Relaxed structures from a DFT study of SiH(NMe2)3 adsorbed on bare θ-TaN(0001), ending in Ta

They can include metastable forms and reference structures, such as a clean host or a free molecule. Learned potentials proposed many of the starting structures, and made any amorphous part.

A slab (C6H19N39SiTa48), relaxed in vdW-DF2 with the first 36 atoms held:
113
Lattice="10.427 0 0 -5.2135 9.03 0 0 0 30.819" pbc="T T F"
Ta 0 0 5.137
Ta 5.214 0 5.137
Ta 2.606 1.505 5.137
Ta 7.82 1.505 5.137
Ta 0 3.01 5.137
Ta 5.214 3.01 5.137
Ta -2.606 4.515 5.137
Ta 2.606 4.515 5.137
Ta 0 6.02 5.137
Ta 5.213 6.02 5.137
Ta -2.606 7.525 5.137
Ta 2.606 7.525 5.137
N 3.475 0 6.616
N 8.689 0 6.616
N 0.869 1.505 6.616
N 6.083 1.505 6.616
N -1.738 3.01 6.616
N 3.475 3.01 6.616
N 0.869 4.515 6.616
N 6.083 4.515 6.616
N -1.738 6.02 6.616
N 3.475 6.02 6.616
N -4.345 7.525 6.616
N 0.869 7.525 6.616
Ta 0 0 8.095
Ta 5.214 0 8.095
Ta 2.606 1.505 8.095
Ta 7.82 1.505 8.095
Ta 0 3.01 8.095
Ta 5.214 3.01 8.095
Ta -2.606 4.515 8.095
Ta 2.606 4.515 8.095
Ta 0 6.02 8.095
Ta 5.213 6.02 8.095
Ta -2.606 7.525 8.095
Ta 2.606 7.525 8.095
N 8.691 -0.001 9.579
N 0.867 1.502 9.578
N 6.083 1.504 9.576
N 3.476 3.01 9.574
N 8.687 3.011 9.576
N 0.867 4.515 9.574
N 6.081 4.518 9.581
N -1.74 6.021 9.578
N 3.48 6.02 9.579
N 0.869 7.522 9.574
N 6.082 7.523 9.586
N -1.74 9.027 9.575
Ta 2.604 1.501 11.056
Ta 7.82 1.506 11.059
Ta -0.005 3.012 11.057
Ta 5.213 3.01 11.059
Ta 2.611 4.516 11.056
Ta 7.816 4.52 11.063
Ta -0.001 6.021 11.057
Ta 5.217 6.022 11.086
Ta -2.612 7.525 11.07
Ta 2.613 7.523 11.059
Ta -5.211 9.028 11.077
Ta -0.002 9.025 11.055
N 8.674 -0.001 12.515
N 0.875 1.517 12.504
N 6.079 1.5 12.505
N 3.472 3.002 12.499
N 8.679 3.013 12.509
N 0.87 4.517 12.5
N 6.074 4.512 12.523
N -1.742 6.029 12.536
N 3.485 6.015 12.515
N 0.878 7.513 12.496
N -1.744 9.027 12.503
N -4.339 7.526 12.562
Ta 5.238 0.013 13.992
Ta 2.635 1.523 13.999
Ta 7.813 1.49 14.011
Ta 0.033 3.014 14
Ta 5.198 3.003 14.003
Ta 2.58 4.495 14.001
Ta 7.808 4.524 14.003
Ta 0.032 6.009 14.013
Ta 2.569 7.527 14.002
Ta -5.209 9.027 14.036
Ta -2.563 7.547 14.089
Ta 5.131 5.979 14.15
H -0.87 1.524 15.029
H 6.941 3.025 15.033
C -1.799 6.011 15.801
H -2.231 5.079 16.215
H -0.752 5.99 16.183
N -2.461 7.242 16.343
Si -4.302 7.752 16.304
N 5.144 6.184 16.582
H 3.36 7.386 16.704
H -0.563 8.092 16.815
H 0.274 1.517 16.945
H 3.12 5.654 17.015
H 6.677 4.771 17.133
H 5.034 4.136 17.151
C 3.792 6.5 17.173
C -1.558 8.008 17.262
C 5.651 5.012 17.376
H -1.951 9.009 17.416
N -4.457 8.672 17.793
C 0.413 1.064 17.922
H 3.883 6.694 18.248
H -1.476 7.493 18.226
H 1.214 1.613 18.441
H -0.513 1.194 18.501
H 5.583 5.216 18.45
H -3.844 7.042 19.014
C -4.204 8.065 19.11
H 5.314 8.054 19.728
H -3.44 8.635 19.66
